Relaxed structures: GaAs0.5Sb0.5/In0.375Ga0.625As on InP(001)

Each layer is strained to the substrate's lattice, and an alloy is one quasirandom cell.

A superlattice of the two layers (As38Ga39In9Sb10), relaxed in r2SCAN:
96
Lattice="8.3226 0 0 0 8.3226 0 0 0 34.8563" pbc="T T T"
Ga 8.246 4.171 0.726
Ga 4.249 4.208 0.798
Ga 4.167 8.281 0.826
Ga 8.314 8.306 0.783
Sb 2.061 4.179 2.247
As 6.271 4.171 2.202
As 2.06 8.31 2.191
As 6.259 8.305 2.187
Ga 6.253 2.068 3.583
Ga 6.315 6.246 3.568
Ga 2.075 1.967 3.682
Ga 1.983 6.364 3.68
As 4.195 2.029 5.025
As 8.293 2.044 5.025
Sb 4.184 6.267 5.107
As 8.277 6.281 5.059
Ga 8.314 4.154 6.368
Ga 8.228 0.013 6.474
Ga 4.162 4.02 6.476
Ga 4.272 0.116 6.586
Sb 2.053 0.038 8.014
As 6.286 0.048 7.995
Sb 2.043 4.115 8.007
Sb 6.273 4.127 8.006
Ga 6.248 6.364 9.417
Ga 6.349 1.971 9.53
Ga 2.083 6.24 9.534
Ga 1.958 2.074 9.648
Sb 4.192 2.038 11.048
As 8.275 2.035 11.064
Sb 4.205 6.289 11.06
Sb 8.286 6.27 11.061
Ga 8.207 4.041 12.48
Ga 8.316 0.104 12.602
Ga 4.298 4.152 12.557
Ga 4.161 0.015 12.708
Sb 2.072 4.119 13.948
As 6.276 0.042 14.04
As 2.042 0.057 14.042
As 6.272 4.111 14.008
Ga 6.34 6.23 15.322
Ga 1.97 6.313 15.374
Ga 6.237 2.084 15.493
Ga 2.095 2.028 15.551
As 8.305 6.182 16.79
Sb 4.168 6.258 16.802
As 4.177 2.057 16.947
As 8.313 2.15 16.879
Ga 4.16 4.122 18.322
Ga 0 4.201 18.263
Ga 4.182 0.029 18.378
In 8.302 8.293 18.357
As 2.07 4.236 19.671
As 6.251 4.239 19.672
As 2.183 8.237 19.804
As 6.138 8.24 19.844
In 2.102 2.116 21.232
In 6.22 2.129 21.245
Ga 2.118 6.195 21.194
Ga 6.204 6.189 21.206
As 0.002 6.23 22.534
As 0.003 2.076 22.75
As 4.158 6.127 22.655
As 4.157 2.19 22.835
In 0.001 4.209 24.222
Ga 4.159 4.2 24.22
In 0 8.261 24.222
In 4.161 8.28 24.214
As 2.187 4.183 25.696
As 6.135 4.183 25.697
As 2.084 8.314 25.811
As 6.238 8.314 25.812
Ga 2.117 2.124 27.116
Ga 6.205 2.123 27.12
Ga 2.117 6.21 27.109
Ga 6.204 6.212 27.113
As 0.003 2.202 28.448
As 0.002 6.136 28.398
As 4.157 6.237 28.513
As 4.158 2.087 28.567
Ga 0 4.205 29.903
Ga 4.161 4.201 29.923
In 0.014 8.301 29.873
Ga 4.153 8.283 29.913
As 2.08 4.257 31.294
As 6.243 4.257 31.291
As 6.155 8.227 31.325
As 2.172 8.231 31.37
In 2.112 2.104 32.807
In 6.207 2.079 32.769
Ga 2.096 6.223 32.806
Ga 6.23 6.245 32.776
As 4.181 6.236 34.212
As 8.308 6.251 34.178
As 8.304 2.064 34.309
As 4.178 2.084 34.4
